Relaxed structures: Ge0.875Sn0.125/Si0.25Ge0.625Sn0.125 on Ge0.9Sn0.1(001)

Each layer is strained to the substrate's lattice, and an alloy is one quasirandom cell.

Bulk Si0.25Ge0.625Sn0.125, strained in its (001) plane (20 Ge, 8 Si and 4 Sn atoms), relaxed in r2SCAN+rVV10:
32
Lattice="8.1162 0 0 0 8.1162 0 0 0 11.3477" pbc="T T T"
Ge 3.959 0.034 0.648
Ge 0.12 0.103 0.747
Ge 4.042 4.011 0.722
Ge 0.013 3.96 0.824
Sn 6.072 0.033 2.158
Ge 6.064 4.013 2.175
Ge 2.052 4.069 2.172
Si 2.06 8.107 2.153
Ge 2.058 2.018 3.533
Si 2.044 6.099 3.507
Ge 6.078 6.005 3.631
Ge 6.066 2.106 3.662
Ge 0.022 2.053 4.947
Ge 0.071 6.07 4.948
Ge 4.039 2.055 4.993
Ge 3.987 6.069 4.99
Ge 0.1 0.023 6.323
Si 3.955 0.035 6.293
Ge 0.01 4.044 6.389
Si 4.036 4.031 6.362
Si 2.074 0.145 7.697
Ge 2.071 3.926 7.713
Ge 6.03 4.06 7.789
Sn 6.042 8.104 7.786
Sn 2.114 6.107 9.073
Si 2.073 2.026 9.178
Si 5.977 5.992 9.224
Ge 6.056 2.106 9.315
Si 3.997 2.046 10.619
Ge 0.075 2.058 10.617
Ge 4.111 6.055 10.691
Sn 8.045 6.064 10.682

A superlattice of the two layers (76 Ge, 10 Si and 10 Sn atoms), relaxed in r2SCAN:
96
Lattice="8.1162 0 0 0 8.1162 0 0 0 34.3825" pbc="T T T"
Ge 0.035 4.099 0.713
Ge 0.006 8.064 0.71
Ge 4.038 4.078 0.766
Ge 4.065 8.088 0.762
Ge 2.015 4.094 2.142
Ge 6.115 4.083 2.134
Ge 2.015 8.07 2.143
Ge 6.115 8.08 2.153
Ge 1.947 2.04 3.455
Ge 6.186 2.028 3.516
Ge 2.038 6.065 3.599
Ge 6.09 6.078 3.614
Ge 0.049 2.043 4.976
Sn 4.027 2.039 4.982
Ge 0.022 6.069 4.999
Ge 4.047 6.06 5.046
Ge 0.026 4.062 6.439
Ge 0.102 8.11 6.356
Ge 3.946 8.041 6.47
Ge 4.048 4.114 6.552
Sn 6.117 0.056 7.858
Ge 6.129 4.024 7.872
Ge 2.002 4.087 7.946
Ge 1.988 8.082 7.937
Ge 1.949 2.028 9.313
Ge 6.185 2.125 9.381
Ge 2.01 6.083 9.431
Sn 6.091 6.016 9.513
Sn 4.05 2.047 10.86
Ge 0.024 2.052 10.851
Ge 0.104 6.078 10.952
Ge 3.947 6.074 10.974
Ge 0.023 0.01 12.296
Ge 0.035 4.058 12.322
Ge 4.028 4.119 12.433
Ge 4.038 8.059 12.405
Ge 6.124 8.092 13.742
Ge 1.994 0.001 13.785
Ge 1.994 4.06 13.786
Ge 6.124 4.087 13.766
Ge 6.176 2.019 15.136
Ge 1.946 2.045 15.152
Ge 1.999 6.071 15.191
Ge 6.112 6.103 15.219
Ge 0.014 2.041 16.634
Sn 4.053 2.037 16.647
Ge 0.018 6.086 16.636
Ge 4.034 6.079 16.599
Ge 0.114 8.11 18.027
Ge 8.107 4.079 18.069
Ge 4.065 4.169 18.135
Ge 3.924 8.005 18.092
Ge 2.013 4.114 19.496
Ge 6.098 4.114 19.532
Si 2.006 8.069 19.528
Sn 6.093 8.079 19.503
Ge 2.026 2.031 20.846
Ge 6.075 2.114 20.93
Si 2.002 6.093 20.904
Ge 6.098 6.021 21.072
Ge 0.001 2.061 22.284
Ge 4.041 2.063 22.292
Ge 0.072 6.072 22.378
Ge 3.97 6.071 22.364
Si 3.95 0.053 23.639
Ge 0.096 0.046 23.701
Si 4.034 4.021 23.713
Ge 0.002 4.029 23.771
Si 2.079 0.158 25.063
Ge 2.075 3.912 25.08
Ge 6.019 4.051 25.161
Sn 6.031 8.11 25.157
Sn 2.114 6.107 26.437
Si 2.079 2.024 26.553
Si 5.971 5.988 26.598
Ge 6.05 2.106 26.696
Si 3.992 2.044 27.997
Ge 0.081 2.055 27.989
Ge 4.106 6.049 28.074
Sn 8.044 6.057 28.063
Ge 3.962 0.039 29.373
Ge 0.12 0.106 29.473
Ge 4.036 3.996 29.459
Ge 0.027 3.945 29.56
Sn 6.072 0.057 30.891
Ge 6.067 3.981 30.899
Ge 2.058 4.054 30.94
Si 2.065 8.105 30.877
Si 2.052 6.116 32.243
Ge 2.062 1.982 32.307
Ge 6.079 5.993 32.299
Ge 6.071 2.106 32.451
Ge 0.043 6.075 33.627
Ge 4.03 6.075 33.686
Ge 0.037 2.03 33.75
Ge 4.035 2.031 33.794
